Relaxed structures: Im-3m Cs(110) on Pnma Ru2Si(010)

3 cells of Cs(110) on 2 of Ru2Si(010), with [1-1-1] along [100]; the film is strained by −1.4% and −2.1% in the plane and +1.1% along its normal. The learned potential PET-MAD placed the film on the substrate, for up to three pairs of terminations. DFT then relaxed up to 6 Å on each side of the interface, with the rest of the substrate held and the rest of the film rigid, and the same atoms of each slab alone.

The interface (Cs9Ru48Si24), relaxed in r2SCAN+rVV10:
81
Lattice="5.2604 0 0 0 14.7669 0 0 0 35.84" pbc="T T F"
Si 1.03 0.624 6.877
Ru 3.557 0.62 6.861
Ru 0.928 3.071 6.861
Si 3.659 3.068 6.878
Si 1.03 8.008 6.877
Ru 3.557 8.003 6.861
Ru 0.928 10.455 6.861
Si 3.659 10.451 6.878
Ru 2.707 5.284 6.964
Ru 0.078 5.795 6.963
Ru 2.707 12.667 6.964
Ru 0.078 13.179 6.963
Ru 4.405 4.209 8.838
Si 1.564 4.337 8.833
Si 4.193 6.739 8.834
Ru 1.772 6.87 8.841
Ru 4.405 11.592 8.838
Si 1.564 11.721 8.833
Si 4.193 14.123 8.834
Ru 1.772 14.254 8.841
Ru 5.183 1.59 8.915
Ru 2.554 2.105 8.915
Ru 5.183 8.973 8.915
Ru 2.554 9.488 8.915
Ru 2.728 5.239 10.846
Ru 0.098 5.837 10.845
Ru 2.728 12.623 10.846
Ru 0.098 13.22 10.845
Ru 3.495 0.469 10.87
Si 1.075 0.735 10.86
Si 3.705 2.959 10.86
Ru 0.864 3.223 10.87
Ru 3.495 7.853 10.87
Si 1.075 8.118 10.86
Si 3.705 10.343 10.86
Ru 0.864 10.606 10.87
Ru 5.186 1.563 12.873
Ru 2.555 2.128 12.873
Ru 4.405 4.176 12.858
Si 1.593 4.417 12.853
Si 4.231 6.661 12.851
Ru 1.783 6.898 12.851
Ru 5.196 8.944 12.875
Ru 2.566 9.515 12.877
Ru 4.413 11.554 12.857
Si 1.6 11.797 12.852
Si 4.221 14.04 12.853
Ru 1.776 14.283 12.858
Ru 2.711 5.28 14.818
Ru 0.086 5.807 14.817
Ru 2.717 12.652 14.817
Ru 0.082 13.178 14.811
Ru 3.504 0.48 14.879
Si 1.081 0.684 14.863
Si 3.712 3.006 14.861
Ru 0.875 3.211 14.878
Ru 3.516 7.869 14.871
Si 1.117 8.054 14.856
Si 3.734 10.404 14.877
Ru 0.89 10.59 14.879
Ru 5.254 8.954 16.734
Ru 5.237 1.593 16.77
Ru 2.602 2.1 16.768
Ru 4.349 4.317 16.832
Ru 2.639 9.5 16.779
Ru 1.717 14.131 16.833
Si 1.629 4.307 16.861
Ru 1.726 6.769 16.875
Si 4.236 6.777 16.867
Si 1.632 11.666 16.883
Ru 4.373 11.711 16.882
Si 4.271 14.159 16.86
Cs 5.233 9.38 19.824
Cs 4.375 4.203 19.869
Cs 1.934 14.254 19.874
Cs 0.06 1.785 24.351
Cs 1.813 6.707 24.351
Cs 3.566 11.63 24.351
Cs 3.568 4.245 28.75
Cs 0.061 9.167 28.75
Cs 1.814 14.09 28.75

The strained slab of Im-3m Cs(110) alone (Cs9), relaxed in r2SCAN+rVV10:
9
Lattice="5.2604 0 0 0 14.7669 0 0 0 22.4" pbc="T T F"
Cs 3.551 4.265 6.798
Cs 0.044 9.187 6.798
Cs 1.797 14.11 6.798
Cs 0.044 1.804 11.203
Cs 1.797 6.726 11.203
Cs 3.551 11.648 11.203
Cs 3.552 4.264 15.602
Cs 0.045 9.186 15.602
Cs 1.799 14.108 15.602
